Relaxed crystal structures

Co2NiGa (P4/mmm), relaxed in r2SCAN:
{"group": "P4/mmm", "cell": {"a": 3.436, "c": 3.872}, "sites": [["Ga", "1a", 0, 0, 0], ["Ni", "1c", 0.5, 0.5, 0], ["Co", "2e", 0, 0.5, 0.5]]}

Mn2Rh4GaSb (P4/mmm), relaxed in r2SCAN:
{"group": "P4/mmm", "cell": {"a": 4.338, "c": 6.177}, "sites": [["Ga", "1a", 0, 0, 0], ["Sb", "1d", 0.5, 0.5, 0.5], ["Mn", "1c", 0.5, 0.5, 0], ["Mn", "1b", 0, 0, 0.5], ["Rh", "4i", 0, 0.5, 0.2438]]}

Mn2Cu4GaAl (P4/mmm), relaxed in r2SCAN:
{"group": "P4/mmm", "cell": {"a": 4.204, "c": 5.853}, "sites": [["Ga", "1a", 0, 0, 0], ["Al", "1d", 0.5, 0.5, 0.5], ["Mn", "1c", 0.5, 0.5, 0], ["Mn", "1b", 0, 0, 0.5], ["Cu", "4i", 0, 0.5, 0.2509]]}

Mn3Co4Ga (P4/mmm), relaxed in r2SCAN:
{"group": "P4/mmm", "cell": {"a": 4.003, "c": 5.706}, "sites": [["Ga", "1a", 0, 0, 0], ["Mn", "1d", 0.5, 0.5, 0.5], ["Mn", "1c", 0.5, 0.5, 0], ["Mn", "1b", 0, 0, 0.5], ["Co", "4i", 0, 0.5, 0.257]]}

Mn2Co4GaSn (P4/mmm), relaxed in r2SCAN:
{"group": "P4/mmm", "cell": {"a": 4.109, "c": 5.84}, "sites": [["Ga", "1a", 0, 0, 0], ["Sn", "1d", 0.5, 0.5, 0.5], ["Mn", "1c", 0.5, 0.5, 0], ["Mn", "1b", 0, 0, 0.5], ["Co", "4i", 0, 0.5, 0.2376]]}

Mn2Co4GaTe (P4/mmm), relaxed in r2SCAN:
{"group": "P4/mmm", "cell": {"a": 4.141, "c": 5.808}, "sites": [["Ga", "1a", 0, 0, 0], ["Te", "1d", 0.5, 0.5, 0.5], ["Mn", "1c", 0.5, 0.5, 0], ["Mn", "1b", 0, 0, 0.5], ["Co", "4i", 0, 0.5, 0.2448]]}
